Relaxed structures: F-43m ZnS(110) on Cmc21 K2Se3(100)

4 cells of ZnS(110) on 1 of K2Se3(100), with [1-10] along [001]; the film is strained by −0.2% and −3.5% in the plane and +1.9% along its normal. The learned potential PET-MAD placed the film on the substrate, for up to three pairs of terminations. DFT then relaxed up to 6 Å on each side of the interface, with the rest of the substrate held and the rest of the film rigid, and the same atoms of each slab alone.

The interface (24 K, 40 S, 36 Se and 40 Zn atoms), relaxed in r2SCAN+rVV10:
140
Lattice="7.5783 0 0 0 10.3607 0 0 0 56" pbc="T T F"
Se 2.925 2.075 7.065
Se 6.711 8.286 7.069
K 5.698 0.879 8.643
K 1.901 9.483 8.65
Se 1.428 2.34 8.859
Se 5.223 8.02 8.869
K 3.895 4.424 9.073
K 0.114 5.936 9.075
Se 2.674 1.671 10.789
Se 6.466 3.442 10.82
Se 2.684 6.922 10.826
Se 6.479 8.693 10.789
K 0.018 0.86 12.704
Se 5.038 3.001 12.704
K 1.68 4.153 12.704
K 5.469 6.208 12.704
Se 1.249 7.36 12.704
K 3.807 9.501 12.704
Se 6.445 3.532 14.571
Se 2.656 6.828 14.571
Se 2.656 1.648 14.65
Se 6.445 8.713 14.65
K 5.469 1.027 16.517
Se 1.249 2.179 16.517
K 3.807 4.321 16.517
K 0.018 6.04 16.517
Se 5.038 8.181 16.517
K 1.68 9.333 16.517
Se 2.656 1.648 18.383
Se 6.445 8.713 18.383
Se 6.445 3.532 18.463
Se 2.656 6.828 18.463
K 0.018 0.86 20.33
Se 5.038 3.001 20.33
K 1.68 4.153 20.33
K 5.469 6.208 20.33
Se 1.249 7.36 20.33
K 3.807 9.501 20.33
Se 6.445 3.532 22.196
Se 2.656 6.828 22.196
Se 2.656 1.648 22.276
Se 6.445 8.713 22.276
K 5.469 1.027 24.142
Se 1.249 2.179 24.142
K 3.807 4.321 24.142
K 0.018 6.04 24.142
Se 5.038 8.181 24.142
K 1.68 9.333 24.142
Se 2.683 1.787 26.019
Se 6.472 3.511 26.023
Se 2.689 6.788 26.035
Se 6.535 8.593 25.992
K 4.163 9.957 27.748
Se 5.311 2.711 27.919
Se 1.424 7.562 27.883
K 0.334 0.525 28.018
K 5.757 6.025 28.184
K 2.207 4.382 28.375
Se 3.15 7.756 29.493
Se 6.982 3.185 29.57
S 0.947 0.115 31.206
S 4.831 0.157 31.154
S 0.98 5.222 31.342
S 4.711 5.231 31.315
Zn 6.679 1.528 31.409
Zn 2.828 6.532 31.576
Zn 2.882 1.098 31.759
Zn 6.628 6.228 31.878
Zn 0.975 9.297 33.202
Zn 4.788 9.319 33.167
S 2.883 2.725 33.345
Zn 0.988 4.047 33.329
Zn 4.777 4.053 33.293
S 2.884 7.996 33.335
S 6.662 7.961 33.321
S 6.67 2.743 33.371
S 0.979 0.142 35.223
S 4.775 0.137 35.212
S 4.768 5.348 35.238
S 0.993 5.361 35.247
Zn 2.888 6.69 35.248
Zn 2.879 1.449 35.291
Zn 6.664 1.455 35.279
Zn 6.663 6.67 35.272
S 2.879 2.764 37.184
S 6.668 2.764 37.184
Zn 0.985 4.08 37.185
Zn 4.774 4.08 37.185
S 2.879 7.945 37.184
S 6.668 7.945 37.184
Zn 0.985 9.26 37.185
Zn 4.774 9.26 37.185
S 0.984 0.174 39.12
S 4.773 0.174 39.12
Zn 2.879 1.489 39.12
Zn 6.668 1.489 39.12
S 0.984 5.354 39.12
S 4.773 5.354 39.12
Zn 2.879 6.67 39.12
Zn 6.668 6.67 39.12
S 2.879 2.764 41.055
S 6.668 2.764 41.055
Zn 0.985 4.08 41.056
Zn 4.774 4.08 41.056
S 2.879 7.945 41.055
S 6.668 7.945 41.055
Zn 0.985 9.26 41.056
Zn 4.774 9.26 41.056
S 0.984 0.174 42.991
S 4.773 0.174 42.991
Zn 2.879 1.489 42.991
Zn 6.668 1.489 42.991
S 0.984 5.354 42.991
S 4.773 5.354 42.991
Zn 2.879 6.67 42.991
Zn 6.668 6.67 42.991
S 2.878 2.745 44.947
S 6.667 2.745 44.947
Zn 0.984 4.068 44.897
Zn 4.773 4.068 44.897
S 2.878 7.925 44.947
S 6.667 7.925 44.947
Zn 0.984 9.249 44.897
Zn 4.773 9.249 44.897
S 0.982 0.179 46.828
S 4.771 0.179 46.828
S 0.982 5.359 46.828
S 4.771 5.359 46.828
Zn 2.878 1.503 46.944
Zn 6.667 1.503 46.944
Zn 2.878 6.684 46.944
Zn 6.667 6.684 46.944
Zn 0.979 3.705 48.371
Zn 4.768 3.705 48.371
Zn 0.979 8.886 48.371
Zn 4.768 8.886 48.371
S 2.874 2.658 48.939
S 6.663 2.658 48.939
S 2.874 7.838 48.939
S 6.663 7.838 48.939

The strained slab of F-43m ZnS(110) alone (40 S and 40 Zn atoms), relaxed in r2SCAN+rVV10:
80
Lattice="7.5783 0 0 0 10.3607 0 0 0 30.72" pbc="T T F"
S 0.981 0.059 6.508
S 4.769 0.059 6.507
S 0.979 5.24 6.508
S 4.768 5.24 6.508
Zn 2.874 1.106 7.075
Zn 6.662 1.104 7.076
Zn 2.872 6.286 7.074
Zn 6.661 6.286 7.075
Zn 0.983 4.085 8.504
Zn 4.772 4.085 8.504
Zn 0.984 9.265 8.504
Zn 4.773 9.266 8.504
S 2.876 2.759 8.621
S 6.666 2.76 8.62
S 2.877 7.938 8.621
S 6.666 7.939 8.621
S 0.983 0.146 10.504
S 4.772 0.146 10.504
Zn 6.667 1.468 10.55
S 0.984 5.327 10.504
S 4.772 5.326 10.504
Zn 2.878 1.468 10.55
Zn 2.878 6.648 10.551
Zn 6.668 6.649 10.55
S 2.879 2.757 12.458
S 6.668 2.757 12.458
Zn 0.985 4.072 12.459
Zn 4.774 4.072 12.459
S 2.879 7.937 12.458
S 6.668 7.937 12.458
Zn 0.985 9.253 12.459
Zn 4.774 9.253 12.459
S 0.985 0.167 14.394
S 4.774 0.167 14.394
Zn 2.88 1.482 14.394
Zn 6.669 1.482 14.394
S 0.985 5.347 14.394
S 4.774 5.347 14.394
Zn 2.88 6.662 14.394
Zn 6.669 6.662 14.394
S 2.879 2.757 16.329
S 6.668 2.757 16.329
Zn 0.985 4.072 16.33
Zn 4.774 4.072 16.33
S 2.879 7.937 16.329
S 6.668 7.937 16.329
Zn 0.985 9.253 16.33
Zn 4.774 9.253 16.33
S 0.985 0.167 18.264
S 4.774 0.167 18.264
Zn 2.88 1.482 18.265
Zn 6.669 1.482 18.265
S 0.985 5.347 18.264
S 4.774 5.347 18.264
Zn 2.88 6.662 18.265
Zn 6.669 6.662 18.265
S 2.878 2.737 20.221
S 6.668 2.737 20.221
Zn 0.984 4.061 20.171
Zn 4.773 4.061 20.171
S 2.878 7.918 20.221
S 6.668 7.918 20.221
Zn 0.984 9.241 20.171
Zn 4.773 9.241 20.171
S 0.983 0.171 22.102
S 4.772 0.171 22.102
S 0.983 5.352 22.102
S 4.772 5.352 22.102
Zn 2.878 1.496 22.218
Zn 6.668 1.496 22.218
Zn 2.878 6.676 22.218
Zn 6.668 6.676 22.218
Zn 0.979 3.698 23.645
Zn 4.768 3.698 23.645
Zn 0.979 8.878 23.645
Zn 4.768 8.878 23.645
S 2.875 2.651 24.213
S 6.664 2.651 24.213
S 2.875 7.831 24.213
S 6.664 7.831 24.213
